Relaxed surfaces of La2Sb2Te3Pb (Cmcm)

Miller indices refer to the conventional cell with roughly a = 4.4 Å, b = 51.2 Å, c = 4.4 Å. A slab's termination, or an adsorbate's site, needn't be the most stable one. Unless it was free, the lattice is the bulk crystal's, which may come from another functional.

A (010) slab (4 La, 2 Pb, 4 Sb and 6 Te atoms), relaxed in RPBE with the first 10 atoms held:
16
Lattice="4.4288 0 0 0 4.4732 0 0 0 38.1875" pbc="T T F"
La 2.214 1.118 11.691
Sb 0 1.118 14.346
Sb 2.214 3.355 14.341
La 0 3.355 16.991
Te 2.214 1.118 17.855
Te 0 3.355 20.332
La 2.214 1.118 21.197
Sb 0 1.118 23.847
Sb 2.214 3.355 23.842
La 0 3.355 26.496
Pb 0 3.355 7.713
Te 2.214 1.118 8.249
Te 0 3.355 10.8
Te 2.214 1.118 27.387
Te 0 3.355 29.939
Pb 2.214 1.118 30.475

A (010) slab (4 La, 2 Pb, 4 Sb and 6 Te atoms), relaxed in RPBE with the first 8 atoms held:
16
Lattice="4.4288 0 0 0 4.4732 0 0 0 38.1875" pbc="T T F"
Pb 0 3.355 6.463
Te 2.214 1.118 6.999
Te 0 3.355 9.55
La 2.214 1.118 10.441
Sb 0 1.118 13.096
Sb 2.214 3.355 13.091
La 0 3.355 15.741
Te 2.214 1.118 16.605
Te 0 3.355 19.154
La 2.214 1.118 20.067
Sb 0 1.118 22.781
Sb 2.214 3.355 22.776
La 0 3.355 25.475
Te 2.214 1.118 26.351
Te 0 3.355 28.913
Pb 2.214 1.118 29.437

A (010) slab with O added as an adsorbate (8 La, 1 O, 4 Pb, 8 Sb and 12 Te atoms), relaxed in RPBE with the first 16 atoms held:
33
Lattice="4.4288 4.4732 0 -4.4288 4.4732 0 0 0 38.1875" pbc="T T F"
Pb 0 3.355 6.463
Pb 0 7.828 6.463
Te -2.214 5.591 6.999
Te 2.214 5.591 6.999
Te 0 3.355 9.55
Te 0 7.828 9.55
La -2.214 5.591 10.441
La 2.214 5.591 10.441
Sb 0 1.118 13.096
Sb -2.214 3.355 13.091
Sb 2.214 3.355 13.091
Sb 0 5.591 13.096
La 0 3.355 15.741
La 0 7.828 15.741
Te -2.214 5.591 16.605
Te 2.214 5.591 16.605
Te 0 3.352 19.161
Te 0 7.831 19.161
La -2.211 5.591 20.065
La 2.197 5.591 20.06
Sb -0.078 1.118 22.704
Sb 2.333 3.317 22.832
Sb -2.096 3.393 22.832
Sb -0.02 5.591 22.82
La 0.167 3.153 25.573
La 0.167 8.03 25.573
O 1.014 1.118 26.125
Te 2.14 5.591 26.436
Te -1.562 5.591 27.036
Te 0.218 3.3 29.176
Te 0.218 7.883 29.176
Pb 2.384 5.591 29.521
Pb -2.136 5.591 30.062

A (010) slab (8 La, 4 Pb, 8 Sb and 12 Te atoms), relaxed in RPBE with the first 16 atoms held:
32
Lattice="4.4288 4.4732 0 -4.4288 4.4732 0 0 0 38.1875" pbc="T T F"
Pb 0 3.355 6.463
Pb 0 7.828 6.463
Te -2.214 5.591 6.999
Te 2.214 5.591 6.999
Te 0 3.355 9.55
Te 0 7.828 9.55
La -2.214 5.591 10.441
La 2.214 5.591 10.441
Sb 0 1.118 13.096
Sb -2.214 3.355 13.091
Sb 2.214 3.355 13.091
Sb 0 5.591 13.096
La 0 3.355 15.741
La 0 7.828 15.741
Te -2.214 5.591 16.605
Te 2.214 5.591 16.605
Te 0.007 3.354 19.158
Te 0.007 7.829 19.158
La -2.21 5.591 20.067
La 2.219 5.591 20.069
Sb 0.003 1.118 22.796
Sb -2.196 3.355 22.791
Sb 2.233 3.355 22.791
Sb -0.002 5.591 22.793
La 0.016 3.359 25.515
La 0.016 7.824 25.515
Te -2.204 5.591 26.381
Te 2.234 5.591 26.376
Te 0.013 3.36 28.936
Te 0.013 7.822 28.936
Pb -2.21 5.591 29.472
Pb 2.22 5.591 29.466
